Relaxed surfaces of Mg2Sn3Se5S3 (P213)

Miller indices refer to the conventional cell with roughly a = 10.8 Å. A slab's termination, or an adsorbate's site, needn't be the most stable one. Unless it was free, the lattice is the bulk crystal's, which may come from another functional.

A (100) slab (8 Mg, 12 S, 20 Se and 12 Sn atoms), relaxed in r2SCAN+rVV10:
52
Lattice="10.7782 0 0 0 10.7782 0 0 0 22.6303" pbc="T T F"
Se 9.307 9.266 6.855
S 3.847 3.913 6.995
S 1.426 1.47 7.135
Se 9.561 4.125 7.115
S 6.874 6.814 7.122
Se 6.74 1.266 7.19
Se 4.127 9.417 7.218
Se 1.327 6.714 7.303
Mg 3.933 1.427 7.435
Sn 6.743 9.351 7.543
Sn 1.436 3.915 7.619
Sn 9.394 6.701 7.577
Mg 5.365 5.252 8.383
Mg 0.011 0.052 8.529
Sn 6.703 1.403 9.809
Mg 9.412 4.051 9.941
Sn 4.019 9.549 9.904
S 9.319 1.465 10.014
S 6.821 3.96 10.004
Sn 1.262 6.732 9.997
Se 3.977 6.832 10.044
S 1.447 9.362 10.042
Se 4.051 1.376 10.087
Se 9.401 6.796 10.139
Se 6.744 9.451 10.124
Se 1.34 4.079 10.171
Se 1.377 1.406 12.491
Se 4.034 4.062 12.506
Se 6.727 6.765 12.544
Se 9.438 9.468 12.46
Sn 9.517 1.343 12.633
Se 6.801 1.443 12.586
S 9.332 3.973 12.588
S 1.459 6.854 12.616
S 3.957 9.35 12.626
Sn 6.759 4.159 12.726
Mg 1.366 9.44 12.69
Sn 4.075 6.792 12.821
Mg 10.767 5.442 14.101
Mg 5.413 10.641 14.247
Sn 9.342 9.304 15.011
Sn 1.384 1.312 15.054
Sn 4.035 3.962 15.087
Mg 6.845 6.816 15.195
Se 9.452 1.325 15.327
Se 6.651 4.027 15.413
Se 4.038 6.655 15.44
S 3.904 1.425 15.508
S 9.353 6.859 15.495
Se 1.217 9.514 15.516
S 6.931 9.302 15.636
Se 1.472 3.877 15.775

A (110) slab (16 Mg, 24 S, 40 Se and 24 Sn atoms), relaxed in r2SCAN+rVV10:
104
Lattice="10.7782 0 0 0 15.2427 0 0 0 29.6474" pbc="T T F"
Se 6.837 14.758 7.049
S 4.573 2.319 7.082
Se 3.898 7.524 7.171
Sn 6.634 7.496 7.206
Se 3.763 11.454 7.2
Sn 1.047 11.382 7.364
Se 6.606 1.762 7.687
Se 6.613 13.217 8.861
Se 1.338 5.591 9.001
Sn 3.97 9.438 9.049
S 1.074 1.951 9.11
Se 6.473 5.531 9.092
Se 6.588 9.484 9.065
Mg 3.495 1.941 9.165
S 1.404 9.562 9.187
S 1.418 13.209 9.175
Sn 3.918 5.826 9.332
Sn 3.972 13.104 9.326
Mg 1.082 0.032 10.601
Sn 6.781 0.294 10.723
Mg 1.075 7.59 10.749
Se 3.815 15.211 10.83
Sn 1.053 3.68 10.869
S 3.817 3.77 10.852
Se 9.185 3.79 10.912
Mg 6.681 7.581 10.933
S 3.877 11.286 10.992
Mg 1.248 11.392 11.037
Se 9.294 11.432 10.958
S 9.308 7.601 11.138
Se 3.849 7.695 11.115
S 9.458 15.174 11.191
Mg 5.338 3.818 12.79
Sn 9.274 5.575 12.817
Se 1.186 5.68 12.812
Sn 9.331 9.583 12.812
Se 6.688 13.542 12.766
Se 1.283 1.927 12.885
Mg 9.343 1.869 12.908
S 6.702 5.877 12.899
Se 1.207 9.438 12.918
S 6.719 9.353 12.894
Sn 9.416 13.307 12.87
S 6.767 1.865 13.004
Mg 5.297 11.366 13.002
Se 1.269 13.321 13.007
Se 9.224 7.584 14.722
S 9.202 15.236 14.702
Se 3.901 0.018 14.835
Sn 6.61 0.089 14.824
Sn 1.132 3.776 14.818
Se 9.308 3.822 14.833
Se 3.919 7.61 14.814
Sn 6.522 7.656 14.829
Sn 1.221 11.343 14.823
Se 9.29 11.414 14.813
Se 3.835 3.848 14.926
S 3.813 11.438 14.946
Mg 10.686 0.066 16.646
S 1.378 9.567 16.644
Se 6.658 13.354 16.64
Se 6.596 1.994 16.73
S 1.313 5.555 16.748
Mg 3.954 9.563 16.74
Sn 3.942 1.849 16.836
S 1.33 2.079 16.753
Se 6.575 5.752 16.836
Sn 3.884 5.857 16.83
Se 6.672 9.505 16.763
Sn 4.027 13.367 16.778
Mg 10.727 7.614 16.857
Se 1.299 13.133 16.882
Se 9.239 3.737 18.532
S 3.918 3.831 18.509
S 4.069 11.501 18.456
Mg 6.637 0.04 18.61
Se 3.905 0 18.689
S 9.266 0.146 18.655
Mg 1.292 3.851 18.714
Se 3.796 7.642 18.736
S 9.207 7.662 18.796
Sn 6.442 7.752 18.779
Se 9.204 11.463 18.818
Mg 6.464 3.842 18.898
Sn 1.392 11.138 18.924
Mg 6.471 11.4 19.046
Sn 9.307 5.606 20.315
Sn 9.361 13.57 20.321
S 6.793 1.87 20.46
S 6.463 9.481 20.538
Mg 8.884 9.491 20.483
S 6.807 13.466 20.472
Se 1.199 1.948 20.583
Sn 9.36 1.994 20.599
Se 6.727 5.841 20.646
Se 1.084 5.901 20.555
Se 1.224 13.458 20.787
Se 1.217 9.67 21.961
Sn 6.436 0.05 22.283
Sn 1.245 3.936 22.441
Se 9.152 15.22 22.448
Se 9.287 3.908 22.476
S 9.962 9.113 22.565
Se 1.448 11.917 22.598
